Relaxed structures from a DFT study of an As dangling bond (backed by one Al, one Ga and one In) near the interface of Al2O3 on As-terminated In0.5Ga0.5As(001)

They can include metastable forms and reference structures, such as a clean host or a free molecule. Learned potentials proposed many of the starting structures, and made any amorphous part.

A reaction's end (Al58As56Ga24H4In24O81, charge +1, net moment 1 μB), relaxed in r2SCAN:
247
Lattice="11.849 0 0 0 11.7451 0 -0.5169 -0.4714 31.2563" pbc="T T T"
As 0.927 0.704 0.243
As 7.932 2.055 0.242
As 4.295 5.022 0.198
As 0.465 6.396 0.234
As 8.209 7.727 0.242
As 10.482 4.688 0.309
As 9.673 9.708 0.625
As 3.98 9.895 0.656
Ga 2.242 5.132 1.3
In 11.706 2.707 1.565
In 5.659 3.152 1.56
In 6.054 8.663 1.593
Ga 8.543 0.019 1.73
Ga 2.652 11.683 1.746
In 11.744 8.515 1.824
Ga 9.014 5.892 1.86
H 3.458 6.648 2.592
As 4.204 1.433 3.027
As 10.081 1.359 3.14
As 7.41 4.4 3.106
As 1.454 10.087 3.24
As 1.369 4.1 3.275
As 7.341 10.222 3.255
As 4.442 7.48 3.399
As 10.16 7.283 3.479
In 5.711 -0.02 4.646
Ga 8.724 2.852 4.597
In 11.651 11.61 4.644
Ga 2.886 2.772 4.656
In 5.853 5.72 4.752
In 11.747 5.701 4.777
Ga 2.85 8.784 4.797
Ga 8.733 8.785 4.787
As 1.466 1.322 6.099
As 7.367 1.401 6.103
As 4.19 4.262 6.146
As 10.071 4.26 6.16
As 1.505 7.221 6.169
As 7.37 7.275 6.199
As 10.115 10.204 6.217
As 4.195 10.258 6.206
Ga 8.721 -0.06 7.614
In 11.715 2.792 7.594
Ga 2.834 5.741 7.623
Ga 8.735 5.779 7.634
Ga 2.795 -0.082 7.666
In 5.787 2.819 7.651
In 5.769 8.736 7.676
In 11.719 8.68 7.652
As 4.181 1.36 9.124
As 10.101 1.36 9.075
As 1.442 4.292 9.063
As 7.361 4.325 9.101
As 4.17 7.21 9.079
As 10.091 7.229 9.11
As 1.452 10.168 9.113
As 7.383 10.219 9.1
Ga 8.749 2.844 10.527
In -0.168 -0.111 10.569
In 5.789 -0.102 10.62
Ga 2.805 2.845 10.552
In 11.663 5.717 10.565
In 5.734 5.763 10.596
Ga 2.803 8.651 10.557
Ga 8.729 8.735 10.576
As 1.41 1.412 11.997
As 7.396 1.436 12.029
As 1.395 7.196 12.009
As 7.336 7.255 12.016
As 4.211 10.076 11.999
As 10.098 4.229 12.055
As 4.149 4.272 12.07
As 10.106 10.186 12.059
Ga 2.811 -0.135 13.307
Ga 8.68 5.733 13.416
Ga 8.781 0.001 13.494
Ga 2.693 5.697 13.495
In -0.165 8.668 13.525
In -0.15 2.807 13.614
In 5.813 2.862 13.571
In 5.775 8.659 13.612
As 4.151 1.265 14.792
As 1.449 10.27 14.822
As 4.025 7.135 14.941
As 9.99 7.157 14.886
As 7.434 10.291 14.899
As 1.402 4.27 15.143
As 7.334 4.442 15.062
As 10.142 1.356 15.152
Ga 8.801 8.799 16.33
Ga 2.862 8.873 16.283
In 5.634 -0.188 16.369
Ga 2.787 2.539 16.411
Ga 8.709 2.946 16.47
In 11.537 5.793 16.501
In -0.077 -0.221 16.622
In 5.526 5.731 16.589
As 0.774 7.983 17.509
As 6.595 7.984 17.513
H 8.422 0.339 17.725
As 2.131 0.599 17.791
As 7.318 1.379 17.753
As 4.552 3.526 17.767
As 10.662 9.476 17.942
As 4.683 9.617 17.87
As 9.982 4.504 18.239
H 1.111 7.706 18.961
Al 2.979 3.955 19.439
O 9.566 -0.26 19.732
O 1.374 4.658 19.756
O 6.85 5.889 19.822
Al -0.189 3.725 19.864
Al 6.892 7.831 19.91
O -0.022 1.935 19.966
Al 8.609 5.699 19.959
Al 1.56 1.037 20.091
Al 7.439 1.737 20.181
O 6.907 9.597 20.206
O 4.47 0.344 20.316
O 8.754 7.473 20.381
Al 10.375 1.029 20.485
O 9.114 2.318 20.506
Al 8.293 10.658 20.518
O 3.785 5.158 20.568
Al 5.577 10.803 20.601
Al 4.476 1.959 20.749
O 2.716 2.502 20.669
O 6.07 2.792 20.691
O 7.082 0.159 20.928
Al 5.443 5.736 20.872
Al 2.09 5.835 21.051
O 5.418 7.5 21.088
O 1.146 -0.147 21.292
O 2.589 7.506 21.442
O 11.121 3.843 21.591
O 8.715 4.94 21.586
O 0.343 6.376 21.622
Al 9.828 8.233 21.638
O -0.328 8.876 21.866
O 9.111 9.858 21.869
Al 9.31 3.305 22
Al 4.108 8.295 22.02
O 4.685 10.017 22.004
O 10.485 0.715 22.264
Al 6.154 3.316 22.445
O 6.213 5.116 22.399
Al 0.642 10.378 22.379
O 4.397 2.633 22.493
O 1.954 4.748 22.505
Al 1.035 7.817 22.451
O 7.766 2.532 22.621
Al 0.153 4.967 22.638
Al 2.688 3.178 22.699
Al 7.899 5.884 22.899
O 9.261 7.148 22.959
O 1.886 9.357 23.09
Al 9.726 10.842 23.203
Al 11.391 1.824 23.325
O 1.222 2.399 23.291
Al 4.761 10.951 23.565
O 5.868 0.715 23.747
O 10.064 2.964 23.661
O 4.073 7.694 23.731
O 11.398 10.733 23.824
O 8.449 0.009 23.982
Al 7.449 1.464 23.995
O 3.508 0.488 24.107
O 7.072 7.053 24.204
O 1.188 7.236 24.16
O 6.098 3.124 24.299
O 11.408 5.128 24.326
O 6.103 9.971 24.347
Al 4.612 1.919 24.413
O 8.285 4.837 24.363
O 9.034 9.432 24.52
O 3.209 3.286 24.6
Al 8.784 7.713 24.581
Al 2.551 8.52 24.597
Al 5.384 7.171 24.776
Al 9.917 4.259 24.879
O 3.735 9.94 24.862
Al 7.682 10.44 24.927
O -0.052 1.409 25.022
Al 6.66 4.598 25.088
Al 1.517 2.398 25.18
O 5.109 5.463 25.265
Al -0.137 -0.287 25.398
Al 0.807 5.947 25.385
Al 2.993 -0.313 25.664
O 7.888 1.637 25.79
Al 3.6 4.592 25.803
O 9.569 6.954 25.899
O 2.497 5.902 25.96
Al 5.295 9.839 25.974
O 1.335 10.728 25.968
O 4.924 1.941 26.248
O 1 3.749 26.189
O 2.433 1.302 26.259
O 5.33 8.081 26.312
O 9.843 3.43 26.43
O 2.202 8.412 26.37
O 10.308 0.016 26.477
Al 9.516 1.645 26.582
O 7.074 10.291 26.57
Al 6.544 2.292 26.743
O 6.813 4.054 26.73
O 4.381 11.089 26.882
O 0.263 6.605 27.025
Al 10.538 7.56 27.184
O 11.14 9.227 27.252
O 3.493 3.824 27.45
Al 1.124 9.537 27.374
Al 3.494 2.006 27.513
Al 2.204 6.944 27.495
Al 1.146 3.645 27.949
Al 5.232 7.596 28.037
Al 10.6 10.799 27.978
O 3.871 6.505 28.244
Al 7.65 10.031 28.231
Al 9.699 3.684 28.29
Al 6.764 4.799 28.323
O 8.327 8.466 28.324
O 9.383 1.909 28.362
O 6.889 1.977 28.409
O 6.597 6.538 28.41
O 0.433 11.087 28.41
O 1.821 2.092 28.587
O 11.368 4.12 28.589
Al 4.733 11.204 28.639
O 8.467 4.889 28.723
O 1.73 5.287 28.654
O 1.76 8.394 28.72
O 9.027 11.097 28.712
O 10.256 6.785 28.76
O 4.692 9.117 28.79
O 4.426 1.305 28.891
Al 3.652 4.868 28.999
Al -0.066 5.82 29.011
Al 8.403 6.85 29.021
O 6.515 11.152 29.022
Al 8.011 0.805 29.203
O 5.439 4.044 29.18
O 2.945 10.997 29.178
Al 1.531 0.441 29.344
Al 3.061 9.24 29.568
Al 5.654 2.316 29.676
H 9.534 9.432 30.438

A reaction's end (Al58As56Ga24H4In24O81, charge +1, net moment 1 μB), relaxed in r2SCAN:
247
Lattice="11.849 0 0 0 11.7451 0 -0.5169 -0.4714 31.2563" pbc="T T T"
As 0.935 0.734 0.24
As 4.377 5.059 0.219
As 7.819 2.054 0.261
As 8.166 7.727 0.265
As 10.659 4.843 0.383
As 0.672 6.512 0.431
As 9.612 9.719 0.628
As 4.018 9.939 0.638
In 5.177 2.774 1.163
In 11.815 2.78 1.561
Ga 8.514 0.011 1.747
In 5.958 8.557 1.682
Ga 2.614 5.619 1.761
In 11.713 8.62 1.835
Ga 2.607 11.632 1.754
Ga 9.115 6.005 1.873
H 6.863 3.685 2.29
As 4.127 1.373 3.103
As 10.086 1.413 3.092
As 4.079 7.23 3.106
As 1.424 4.147 3.291
As 7.592 4.581 3.284
As 1.419 10.119 3.285
As 7.313 10.179 3.254
As 10.213 7.35 3.54
In 11.613 11.655 4.644
In 5.732 -0.056 4.671
Ga 2.843 2.81 4.721
Ga 8.799 2.848 4.663
In 5.678 5.823 4.662
Ga 2.847 8.693 4.707
In -0.077 5.691 4.798
Ga 8.715 8.795 4.814
As 1.447 1.319 6.123
As 7.372 1.406 6.106
As 4.2 4.273 6.167
As 10.099 4.273 6.207
As 1.501 7.229 6.187
As 7.308 7.262 6.154
As 4.166 10.203 6.154
As 10.101 10.226 6.226
Ga 8.716 -0.053 7.63
In -0.12 2.797 7.641
Ga 2.831 5.751 7.635
Ga 8.693 5.782 7.618
In 11.71 8.694 7.65
Ga 2.789 11.627 7.642
In 5.797 2.824 7.659
In 5.756 8.739 7.665
As 4.173 1.347 9.098
As 10.095 1.363 9.092
As 1.451 4.305 9.086
As 7.357 4.329 9.113
As 4.17 7.218 9.087
As 10.065 7.236 9.086
As 1.447 10.166 9.119
As 7.369 10.219 9.097
Ga 2.811 2.836 10.55
Ga 8.748 2.849 10.539
In -0.169 -0.11 10.577
In 5.779 -0.098 10.615
In 11.643 5.731 10.556
In 5.728 5.768 10.604
Ga 2.798 8.651 10.563
Ga 8.719 8.737 10.571
As 1.411 1.413 11.999
As 7.39 1.435 12.028
As 1.384 7.198 12.006
As 7.334 7.258 12.019
As 4.208 10.079 11.999
As 10.097 4.236 12.058
As 4.149 4.266 12.071
As 10.1 10.184 12.056
Ga 2.811 -0.134 13.309
Ga 8.678 5.736 13.418
Ga 8.778 0.001 13.492
Ga 2.687 5.695 13.489
In -0.17 8.671 13.525
In -0.149 2.811 13.614
In 5.814 2.862 13.575
In 5.773 8.664 13.613
As 4.152 1.265 14.792
As 1.446 10.272 14.82
As 4.022 7.135 14.933
As 9.987 7.16 14.886
As 7.432 10.294 14.9
As 10.141 1.358 15.148
As 1.403 4.273 15.143
As 7.334 4.443 15.062
Ga 8.799 8.801 16.329
Ga 2.861 8.874 16.278
In 5.633 -0.187 16.373
Ga 2.791 2.541 16.409
Ga 8.71 2.946 16.47
In 11.537 5.797 16.498
In -0.079 -0.218 16.621
In 5.523 5.734 16.584
As 0.773 7.987 17.504
As 6.595 7.983 17.51
H 8.425 0.339 17.727
As 2.131 0.601 17.785
As 7.32 1.38 17.756
As 4.561 3.526 17.758
As 10.661 9.479 17.939
As 4.681 9.615 17.867
As 9.984 4.507 18.234
H 1.111 7.708 18.956
Al 2.992 3.95 19.435
O 9.578 -0.261 19.73
O 1.387 4.655 19.745
O 6.859 5.887 19.816
Al -0.181 3.729 19.852
Al 6.902 7.832 19.907
O -0.018 1.941 19.959
Al 8.617 5.699 19.958
Al 1.564 1.045 20.084
Al 7.446 1.738 20.185
O 6.918 9.6 20.195
O 4.484 0.345 20.315
O 8.76 7.472 20.389
Al 10.383 1.03 20.484
O 9.12 2.319 20.506
Al 8.305 10.658 20.516
O 3.799 5.155 20.562
Al 5.594 10.807 20.603
O 2.726 2.499 20.662
O 6.076 2.79 20.698
Al 4.481 1.956 20.76
O 7.096 0.159 20.933
Al 5.456 5.735 20.87
Al 2.106 5.835 21.038
O 5.434 7.501 21.084
O 1.141 -0.135 21.285
O 2.609 7.51 21.415
O 11.126 3.852 21.575
O 8.724 4.943 21.585
O 0.36 6.384 21.597
Al 9.833 8.232 21.648
O -0.321 8.884 21.849
O 9.111 9.855 21.872
Al 9.321 3.309 21.998
Al 4.123 8.301 22.011
O 4.707 10.02 22.005
O 10.487 0.711 22.263
O 6.224 5.117 22.4
Al 1.058 7.836 22.406
Al 0.645 10.389 22.371
O 4.399 2.64 22.499
Al 6.164 3.317 22.452
O 1.959 4.75 22.494
O 7.777 2.534 22.625
Al 0.159 4.977 22.616
Al 2.689 3.182 22.712
Al 7.913 5.883 22.903
O 9.269 7.149 22.976
O 1.909 9.376 23.055
Al 9.728 10.833 23.206
Al 11.396 1.815 23.323
O 1.223 2.396 23.291
Al 4.775 10.957 23.565
O 5.875 0.726 23.742
O 10.082 2.969 23.656
O 4.083 7.695 23.718
O 11.401 10.721 23.821
O 8.458 0.001 23.992
Al 7.462 1.458 23.992
O 3.517 0.491 24.106
O 1.214 7.266 24.107
O 7.074 7.032 24.222
O 6.106 3.132 24.304
O 11.418 5.146 24.304
Al 4.615 1.926 24.412
O 8.306 4.833 24.361
O 6.116 9.983 24.355
O 9.042 9.419 24.526
O 3.201 3.283 24.602
Al 8.79 7.698 24.61
Al 2.561 8.534 24.577
Al 5.379 7.16 24.775
O 3.746 9.942 24.849
Al 9.94 4.26 24.878
Al 7.698 10.43 24.945
O -0.056 1.391 25.014
Al 6.673 4.615 25.084
Al 1.506 2.384 25.186
O 5.106 5.455 25.271
Al 0.812 6.012 25.323
Al -0.143 -0.301 25.398
Al 2.998 -0.319 25.657
O 7.892 1.637 25.787
Al 3.592 4.588 25.802
O 2.482 5.888 25.933
O 9.54 6.947 25.954
Al 5.301 9.828 25.972
O 1.335 10.72 25.958
O 4.915 1.967 26.246
O 0.967 3.703 26.205
O 2.431 1.286 26.258
O 5.324 8.07 26.307
O 9.852 3.427 26.432
O 2.223 8.415 26.353
O 10.303 0.008 26.482
Al 9.515 1.638 26.59
O 7.089 10.251 26.586
Al 6.544 2.308 26.722
O 6.838 4.066 26.727
O 0.285 6.66 26.908
O 4.396 11.087 26.869
Al 10.583 7.518 27.211
O 11.134 9.214 27.265
Al 1.122 9.526 27.358
Al 3.471 2.013 27.508
O 3.455 3.832 27.455
Al 2.147 6.933 27.476
Al 1.119 3.652 27.952
Al 5.208 7.583 28.031
Al 10.596 10.785 27.982
O 3.838 6.499 28.236
Al 9.694 3.687 28.274
Al 6.761 4.814 28.318
Al 7.657 10.007 28.251
O 9.366 1.914 28.369
O 6.882 1.962 28.386
O 6.593 6.549 28.417
O 8.361 8.456 28.388
O 0.428 11.089 28.404
O 1.813 2.096 28.589
Al 4.73 11.193 28.627
O 11.353 4.091 28.657
O 1.675 5.3 28.678
O 1.751 8.399 28.706
O 9.024 11.096 28.721
O 8.464 4.884 28.75
O 10.317 6.747 28.809
O 4.683 9.113 28.779
O 4.414 1.297 28.867
Al 3.626 4.873 29
O 6.514 11.144 29.023
O 5.423 4.04 29.139
Al 8.427 6.834 29.056
Al 7.986 0.789 29.201
O 2.941 10.997 29.163
Al 1.527 0.44 29.329
Al -0.087 5.736 29.275
Al 5.641 2.321 29.621
Al 3.05 9.24 29.555
H 9.494 9.439 30.447

A reaction's end (Al58As56Ga24H4In24O81, charge +1, net moment 1 μB), relaxed in r2SCAN:
247
Lattice="11.849 0 0 0 11.7451 0 -0.5169 -0.4714 31.2563" pbc="T T T"
As 0.932 0.747 0.234
As 7.939 2.069 0.226
As 4.128 4.696 0.189
As 8.154 7.72 0.263
As 10.653 4.848 0.39
H 5.217 5.742 0.376
As 0.669 6.518 0.448
As 9.602 9.708 0.627
As 3.999 9.938 0.644
In 11.803 2.784 1.566
Ga 8.538 0.023 1.739
In 5.748 2.979 1.668
In 5.978 8.632 1.695
Ga 2.626 11.672 1.742
Ga 2.59 5.689 1.856
Ga 9.041 5.945 1.88
In 11.684 8.612 1.866
As 4.156 1.397 3.085
As 10.091 1.412 3.102
As 7.406 4.445 3.105
As 4.125 7.234 3.111
As 1.416 4.136 3.308
As 1.421 10.131 3.266
As 7.326 10.218 3.275
As 10.162 7.309 3.528
Ga 8.706 2.859 4.588
In 5.68 -0.056 4.682
Ga 2.866 2.793 4.72
In 5.735 5.783 4.652
Ga 2.823 8.685 4.692
In 11.617 11.653 4.65
In 11.737 5.671 4.8
Ga 8.71 8.787 4.815
As 1.443 1.322 6.123
As 7.348 1.399 6.092
As 4.199 4.283 6.159
As 10.037 4.251 6.166
As 1.479 7.218 6.171
As 7.3 7.265 6.157
As 4.144 10.175 6.156
As 10.096 10.222 6.221
Ga 8.7 -0.054 7.616
In 11.692 2.796 7.61
Ga 2.817 5.746 7.623
Ga 8.68 5.774 7.607
In 11.7 8.687 7.645
Ga 2.774 11.617 7.638
In 5.784 2.82 7.651
In 5.739 8.726 7.669
As 4.161 1.339 9.091
As 10.08 1.359 9.083
As 1.426 4.297 9.064
As 7.344 4.324 9.109
As 4.151 7.207 9.087
As 10.055 7.227 9.079
As 1.433 10.159 9.118
As 7.357 10.215 9.088
Ga 2.791 2.83 10.533
Ga 8.736 2.846 10.532
In 11.635 5.726 10.549
In 5.769 -0.101 10.608
In 11.666 -0.112 10.569
In 5.715 5.76 10.6
Ga 2.786 8.646 10.562
Ga 8.708 8.732 10.562
As 1.4 1.408 11.993
As 7.38 1.431 12.023
As 1.373 7.191 12.005
As 7.322 7.253 12.012
As 4.198 10.076 11.996
As 10.088 10.18 12.05
As 10.088 4.231 12.053
As 4.133 4.257 12.062
Ga 2.802 -0.136 13.305
Ga 8.669 5.733 13.412
Ga 8.769 -0.002 13.487
Ga 2.679 5.689 13.486
In -0.18 8.669 13.521
In -0.157 2.808 13.609
In 5.803 2.859 13.567
In 5.765 8.661 13.608
As 4.144 1.262 14.79
As 1.439 10.269 14.818
As 4.016 7.13 14.932
As 9.979 7.156 14.883
As 7.425 10.29 14.897
As 10.135 1.354 15.145
As 1.396 4.268 15.142
As 7.326 4.439 15.058
Ga 8.793 8.798 16.325
Ga 2.857 8.871 16.275
In 5.627 -0.191 16.371
Ga 2.785 2.539 16.409
Ga 8.704 2.943 16.465
In 11.531 5.796 16.494
In -0.083 -0.221 16.62
In 5.521 5.732 16.583
As 0.767 7.985 17.503
As 6.591 7.982 17.512
H 8.422 0.335 17.726
As 2.128 0.599 17.786
As 7.318 1.377 17.755
As 4.559 3.523 17.76
As 10.654 9.476 17.937
As 4.676 9.612 17.867
As 9.984 4.508 18.238
H 1.101 7.701 18.954
Al 2.995 3.957 19.436
O 9.585 -0.251 19.734
O 1.392 4.662 19.751
O 6.865 5.892 19.821
Al -0.178 3.738 19.855
Al 6.907 7.838 19.908
O -0.013 1.95 19.963
Al 8.623 5.704 19.963
Al 1.567 1.051 20.084
Al 7.454 1.742 20.182
O 6.925 9.607 20.195
O 4.495 0.353 20.313
O 8.765 7.477 20.395
Al 10.389 1.039 20.488
O 9.125 2.327 20.512
Al 8.313 10.663 20.516
O 3.806 5.16 20.565
Al 5.603 10.815 20.607
O 2.731 2.505 20.671
O 6.088 2.797 20.7
Al 4.492 1.966 20.754
O 7.106 0.165 20.938
Al 5.463 5.741 20.874
Al 2.114 5.839 21.044
O 5.44 7.508 21.087
O 1.145 -0.127 21.286
O 2.617 7.514 21.419
O 11.133 3.857 21.583
O 8.73 4.95 21.593
O 0.37 6.388 21.607
Al 9.841 8.238 21.65
O -0.312 8.889 21.852
O 9.121 9.862 21.874
Al 9.326 3.316 22.004
Al 4.13 8.309 22.011
O 4.715 10.028 22.007
O 10.49 0.723 22.268
O 6.23 5.124 22.405
Al 1.067 7.842 22.41
Al 0.654 10.394 22.37
O 4.41 2.643 22.498
Al 6.172 3.324 22.454
O 1.969 4.752 22.5
O 7.785 2.542 22.635
Al 0.169 4.98 22.623
Al 2.696 3.178 22.701
Al 7.919 5.893 22.908
O 9.285 7.152 22.98
O 1.92 9.384 23.056
Al 9.737 10.846 23.205
Al 11.402 1.828 23.328
O 1.233 2.398 23.296
Al 4.783 10.962 23.569
O 5.883 0.728 23.743
O 10.089 2.982 23.664
O 4.093 7.707 23.721
O 11.41 10.729 23.818
O 8.465 0.007 23.998
Al 7.467 1.463 23.998
O 3.523 0.496 24.111
O 1.224 7.277 24.115
O 7.089 7.053 24.22
O 6.109 3.136 24.309
O 11.433 5.152 24.314
Al 4.625 1.927 24.413
O 8.307 4.845 24.373
O 6.124 9.986 24.359
O 9.056 9.426 24.529
O 3.213 3.282 24.603
Al 8.809 7.705 24.613
Al 2.573 8.546 24.578
Al 5.394 7.175 24.773
Al 9.946 4.277 24.883
O 3.757 9.95 24.856
Al 7.707 10.431 24.944
O -0.049 1.399 25.02
Al 6.675 4.615 25.093
Al 1.522 2.385 25.19
O 5.115 5.469 25.26
Al 0.82 6.028 25.33
Al -0.132 -0.295 25.396
Al 3.01 -0.312 25.665
O 7.9 1.646 25.793
Al 3.605 4.597 25.786
O 2.49 5.891 25.944
O 9.566 6.95 25.953
Al 5.312 9.835 25.98
O 1.346 10.725 25.954
O 4.933 1.945 26.248
O 0.982 3.696 26.217
O 2.443 1.29 26.272
O 5.329 8.075 26.312
O 9.858 3.439 26.434
O 2.234 8.423 26.355
O 10.315 0.01 26.479
Al 9.532 1.645 26.577
O 7.1 10.252 26.586
Al 6.552 2.308 26.737
O 6.816 4.071 26.741
O 0.301 6.663 26.927
O 4.404 11.092 26.881
Al 10.592 7.522 27.224
O 11.148 9.217 27.275
O 3.514 3.834 27.434
Al 1.134 9.536 27.36
Al 3.501 2.016 27.512
Al 2.156 6.948 27.478
Al 1.101 3.638 27.959
Al 5.216 7.59 28.036
Al 10.612 10.794 27.983
Al 7.673 10.008 28.249
Al 9.69 3.687 28.276
Al 6.756 4.811 28.337
O 3.841 6.506 28.259
O 9.377 1.911 28.355
O 6.89 1.999 28.407
O 6.593 6.548 28.42
O 8.37 8.452 28.379
O 0.447 11.101 28.399
O 1.84 2.113 28.603
Al 4.745 11.212 28.638
O 11.349 4.09 28.663
O 1.693 5.266 28.689
O 1.766 8.408 28.708
O 9.039 11.095 28.717
O 8.463 4.884 28.754
O 10.322 6.743 28.817
O 4.698 9.118 28.787
O 4.436 1.318 28.896
Al 3.622 4.86 28.957
O 6.532 11.158 29.012
Al 8.429 6.834 29.061
Al 8.002 0.796 29.185
O 5.42 4.072 29.21
O 2.958 11.009 29.169
Al 1.542 0.449 29.337
Al -0.084 5.728 29.291
Al 3.064 9.252 29.559
Al 5.666 2.329 29.681
H 9.495 9.423 30.449

A reaction's end (Al58As56Ga24H4In24O81, charge +1, net moment 1 μB), relaxed in r2SCAN:
247
Lattice="11.849 0 0 0 11.7451 0 -0.5169 -0.4714 31.2563" pbc="T T T"
H 6.472 0.333 0.026
As 0.935 0.653 0.248
As 7.514 1.396 0.321
As 8.236 7.715 0.276
As 10.742 4.814 0.389
As 0.779 6.447 0.424
As 4.113 9.985 0.606
As 9.728 9.656 0.672
In 0.082 2.746 1.547
In 5.697 3.11 1.614
Ga 2.787 5.508 1.684
In 6.044 8.588 1.665
Ga 2.715 11.687 1.724
Ga 9.14 5.934 1.876
In -0.024 8.531 1.867
Ga 8.747 11.591 2.005
As 7.509 4.397 3.048
As 4.216 7.133 3.013
As 4.241 1.403 3.077
As 10.223 1.407 3.154
As 1.538 10.095 3.239
As 1.526 4.119 3.278
As 7.353 10.109 3.355
As 10.255 7.284 3.532
Ga 8.771 2.819 4.599
In 5.826 5.733 4.601
Ga 2.915 8.605 4.641
In 5.729 -0.068 4.687
Ga 2.932 2.752 4.71
In 11.735 11.594 4.665
In -0.021 5.625 4.777
Ga 8.778 8.715 4.853
As 1.523 1.289 6.135
As 7.41 1.367 6.096
As 4.275 4.256 6.133
As 4.206 10.119 6.131
As 10.111 4.223 6.155
As 1.557 7.181 6.151
As 7.36 7.193 6.164
As 10.171 10.184 6.218
Ga 8.769 -0.089 7.613
In -0.098 2.758 7.607
In 5.839 2.794 7.646
Ga 2.893 5.713 7.608
Ga 8.749 5.728 7.615
In -0.075 8.646 7.637
Ga 2.842 11.565 7.633
In 5.803 8.686 7.656
As 1.488 4.269 9.05
As 4.22 1.304 9.083
As 10.135 1.331 9.083
As 7.401 4.288 9.111
As 4.208 7.179 9.083
As 10.117 7.196 9.074
As 1.491 10.124 9.117
As 7.415 10.181 9.076
Ga 2.841 2.798 10.525
Ga 8.784 2.813 10.537
In -0.157 5.692 10.544
In -0.131 -0.145 10.566
In 5.825 -0.135 10.602
In 5.767 5.73 10.598
Ga 2.84 8.614 10.563
Ga 8.764 8.703 10.556
As 1.442 1.387 11.988
As 7.421 1.404 12.026
As 1.417 7.166 12.004
As 7.368 7.231 12.007
As 4.244 10.054 11.994
As 10.131 10.157 12.049
As 4.174 4.232 12.057
As 10.133 4.209 12.051
Ga 2.84 -0.158 13.302
Ga 8.708 5.712 13.41
Ga 8.808 -0.025 13.489
Ga 2.716 5.663 13.487
In -0.141 8.643 13.52
In -0.122 2.783 13.61
In 5.836 2.833 13.567
In 5.806 8.636 13.606
As 4.167 1.247 14.794
As 1.467 10.255 14.814
As 4.047 7.112 14.929
As 10.01 7.138 14.883
As 7.458 10.27 14.897
As 10.16 1.341 15.15
As 1.421 4.249 15.146
As 7.349 4.426 15.053
Ga 8.821 8.78 16.329
Ga 2.878 8.853 16.269
In 5.654 -0.207 16.363
Ga 2.802 2.518 16.416
Ga 8.722 2.938 16.468
In 11.552 5.777 16.504
In -0.06 -0.237 16.619
In 5.542 5.715 16.589
As 0.79 7.97 17.503
As 6.61 7.97 17.513
H 8.428 0.337 17.732
As 7.322 1.375 17.747
As 2.136 0.587 17.803
As 4.556 3.518 17.777
As 10.678 9.463 17.941
As 4.693 9.602 17.858
As 9.97 4.516 18.245
H 1.133 7.699 18.955
Al 2.972 3.963 19.438
O 9.562 -0.257 19.733
O 1.366 4.663 19.748
O 6.845 5.893 19.831
Al -0.201 3.735 19.862
Al 6.886 7.84 19.916
O -0.038 1.945 19.961
Al 8.602 5.71 19.982
Al 1.542 1.047 20.096
Al 7.424 1.744 20.175
O 6.899 9.608 20.198
O 4.469 0.363 20.312
O 8.738 7.486 20.411
Al 10.358 1.041 20.486
O 9.091 2.328 20.513
Al 8.284 10.669 20.518
O 3.778 5.169 20.564
Al 5.57 10.816 20.595
O 2.705 2.513 20.675
O 6.069 2.804 20.7
Al 4.469 1.977 20.752
O 7.072 0.169 20.928
Al 5.437 5.745 20.878
Al 2.08 5.851 21.039
O 5.411 7.512 21.084
O 1.113 -0.126 21.303
O 2.58 7.526 21.418
O 11.105 3.849 21.588
O 8.704 4.954 21.611
O 0.332 6.394 21.595
Al 9.801 8.255 21.673
O -0.354 8.894 21.871
O 9.083 9.885 21.888
Al 9.287 3.309 22.012
Al 4.099 8.31 22.008
O 4.669 10.034 21.991
O 10.455 0.736 22.267
O 6.201 5.129 22.41
Al 1.027 7.84 22.42
Al 0.608 10.399 22.391
O 4.39 2.658 22.496
Al 6.148 3.329 22.456
O 1.937 4.766 22.493
Al 0.133 4.991 22.619
O 7.753 2.539 22.656
Al 2.676 3.196 22.687
Al 7.886 5.9 22.927
O 9.252 7.162 22.995
O 1.864 9.378 23.076
Al 9.691 10.881 23.221
Al 11.374 1.843 23.317
O 1.204 2.424 23.279
Al 4.735 10.975 23.551
O 10.049 2.98 23.668
O 4.061 7.703 23.715
O 5.841 0.733 23.775
O 11.365 10.758 23.836
O 8.433 0.059 24.04
O 3.482 0.517 24.087
Al 7.401 1.504 24.059
O 1.205 7.24 24.113
O 7.055 7.072 24.213
O 6.09 3.132 24.316
O 11.382 5.158 24.303
O 6.074 9.989 24.328
Al 4.589 1.943 24.432
O 8.272 4.851 24.395
O 9.009 9.456 24.515
O 3.191 3.314 24.598
Al 8.763 7.733 24.618
Al 2.534 8.531 24.58
Al 5.362 7.169 24.767
O 3.704 9.961 24.831
Al 9.914 4.269 24.883
Al 7.649 10.451 24.918
O -0.07 1.434 25.01
Al 6.654 4.593 25.125
Al 1.484 2.432 25.158
O 5.106 5.465 25.28
Al 0.813 5.968 25.338
Al -0.173 -0.25 25.408
Al 2.957 -0.292 25.632
Al 3.583 4.614 25.806
O 7.788 1.63 25.903
Al 5.256 9.841 25.948
O 2.498 5.935 25.952
O 9.497 6.992 25.977
O 1.301 10.766 25.969
O 2.402 1.329 26.221
O 0.957 3.791 26.16
O 4.887 2.005 26.28
O 5.267 8.085 26.293
O 9.808 3.43 26.439
O 2.187 8.458 26.356
O 10.279 0.061 26.501
Al 9.44 1.654 26.625
O 7.05 10.226 26.551
O 6.799 4.08 26.782
O 4.362 11.129 26.827
Al 6.476 2.33 26.89
O 0.272 6.677 26.897
Al 10.582 7.544 27.202
O 11.108 9.246 27.258
Al 1.093 9.573 27.364
Al 3.406 2.048 27.492
O 3.423 3.865 27.462
Al 2.121 6.983 27.477
Al 1.08 3.693 27.921
Al 5.178 7.627 28.023
Al 10.555 10.807 27.989
Al 7.636 10.054 28.208
Al 9.641 3.731 28.278
Al 6.732 4.891 28.345
O 3.797 6.562 28.293
O 9.237 1.968 28.393
O 6.593 6.631 28.395
O 8.367 8.529 28.423
O 0.383 11.115 28.412
O 1.726 2.11 28.528
O 6.753 2.155 28.63
O 11.312 4.123 28.618
Al 4.681 11.256 28.577
O 1.639 5.33 28.669
O 1.728 8.444 28.712
O 4.677 9.179 28.748
O 8.979 11.156 28.711
O 8.44 4.946 28.77
O 10.313 6.789 28.812
O 4.347 1.352 28.857
O 6.482 11.249 28.883
Al 3.565 4.916 29.022
Al 8.424 6.897 29.053
O 2.906 11.033 29.126
Al 7.88 0.833 29.193
O 5.351 4.26 29.21
Al 1.486 0.469 29.325
Al -0.116 5.752 29.278
Al 3.045 9.283 29.539
Al 5.339 2.534 29.745
H 9.501 9.523 30.493
As 3.202 3.531 31.182
